Relaxed crystal structures

CeScO3 (Pnma), relaxed in r2SCAN:
{"group": "Pnma", "cell": {"a": 5.807, "b": 8.04, "c": 5.62}, "sites": [["Ce", "4c", 0.0537, 0.25, 0.4875], ["Sc", "4a", 0, 0, 0], ["O", "4c", 0.4617, 0.25, 0.6054], ["O", "8d", 0.2003, 0.555, 0.699]]}

LiScSi2O6 (C2/c), relaxed in r2SCAN:
{"group": "C2/c", "cell": {"a": 9.789, "b": 8.984, "c": 5.361, "beta": 110.39}, "sites": [["Li", "4e", 0, 0.2459, 0.25], ["Sc", "4e", 0, 0.8937, 0.25], ["Si", "8f", 0.2996, 0.0867, 0.2779], ["O", "8f", 0.121, 0.0842, 0.1585], ["O", "8f", 0.3719, 0.2485, 0.3493], ["O", "8f", 0.3544, 0.0092, 0.0536]]}

YScO3 (C2/m), relaxed in r2SCAN:
{"group": "C2/m", "cell": {"a": 13.672, "b": 3.476, "c": 6.331, "beta": 101.6}, "sites": [["Sc", "4i", 0.0868, 0, 0.7893], ["Y", "4i", 0.3449, 0, 0.6872], ["O", "4i", 0.153, 0, 0.0939], ["O", "4i", 0.4866, 0, 0.257], ["O", "4i", 0.8269, 0, 0.4325]]}

Y3ScO6 (P21/m), relaxed in r2SCAN:
{"group": "P2_1/m", "cell": {"a": 6.281, "b": 3.628, "c": 12.435, "beta": 91.37}, "sites": [["Y", "2e", 0.7477, 0.75, 0.0156], ["Y", "2e", 0.7577, 0.75, 0.5217], ["Y", "2e", 0.5949, 0.25, 0.2537], ["Sc", "2e", 0.0905, 0.75, 0.2464], ["O", "2e", 0.772, 0.75, 0.2229], ["O", "2e", 0.2441, 0.25, 0.2717], ["O", "2e", 0.0531, 0.75, 0.4122], ["O", "2e", 0.1064, 0.75, 0.0807], ["O", "2e", 0.6019, 0.25, 0.4293], ["O", "2e", 0.5663, 0.25, 0.079]]}

Y3ScO6 (R-3), relaxed in r2SCAN:
{"group": "R-3", "cell": {"a": 9.444, "c": 10.956}, "sites": [["Y", "18f", 0.0412, 0.267, 0.2058], ["Sc", "3a", 0, 0, 0], ["Sc", "3b", 0, 0, 0.5], ["O", "18f", 0.0274, 0.2092, 0.4033], ["O", "18f", 0.1856, 0.1579, 0.1203]]}

AgScHf2O6 (C2/m), relaxed in r2SCAN:
{"group": "C2/m", "cell": {"a": 16.662, "b": 3.217, "c": 6.588, "beta": 113.43}, "sites": [["Sc", "2a", 0, 0, 0], ["Ag", "2d", 0, 0.5, 0.5], ["Hf", "4i", 0.3286, 0, -0.0316], ["O", "4i", 0.4657, 0, 0.1588], ["O", "4i", 0.138, 0, 0.1777], ["O", "4i", 0.8063, 0, 0.1531]]}

HfO2 (P42/mnm), relaxed in r2SCAN:
{"group": "P4_2/mnm", "cell": {"a": 4.838, "c": 3.22}, "sites": [["Hf", "2a", 0, 0, 0], ["O", "4f", 0.3051, 0.3051, 0]]}

AgScHf2O6 (P2/m), relaxed in r2SCAN:
{"group": "P2/m", "cell": {"a": 10.475, "b": 3.213, "c": 10.551, "beta": 88.59}, "sites": [["Sc", "1e", 0.5, 0.5, 0], ["Sc", "1c", 0, 0, 0.5], ["Hf", "2m", 0.7676, 0, 0.0193], ["Hf", "2n", -0.0038, 0.5, 0.765], ["Ag", "2m", 0.3028, 0, 0.2681], ["O", "2n", 0.1478, 0.5, 0.0871], ["O", "2m", 0.4045, 0, 0.0904], ["O", "2n", 0.6738, 0.5, 0.0989], ["O", "2m", 0.9093, 0, 0.1527], ["O", "2n", 0.9156, 0.5, 0.4044], ["O", "2m", 0.8957, 0, 0.6787]]}

AgScZr2O6 (P2/m), relaxed in r2SCAN:
{"group": "P2/m", "cell": {"a": 10.526, "b": 3.241, "c": 10.616, "beta": 87.68}, "sites": [["Sc", "1e", 0.5, 0.5, 0], ["Sc", "1c", 0, 0, 0.5], ["Zr", "2m", 0.7672, 0, 0.0197], ["Zr", "2n", -0.0004, 0.5, 0.764], ["Ag", "2m", 0.2982, 0, 0.2645], ["O", "2n", 0.1463, 0.5, 0.0862], ["O", "2m", 0.4045, 0, 0.0897], ["O", "2n", 0.6714, 0.5, 0.0981], ["O", "2m", 0.9064, 0, 0.155], ["O", "2n", 0.9149, 0.5, 0.4076], ["O", "2m", 0.8985, 0, 0.6787]]}
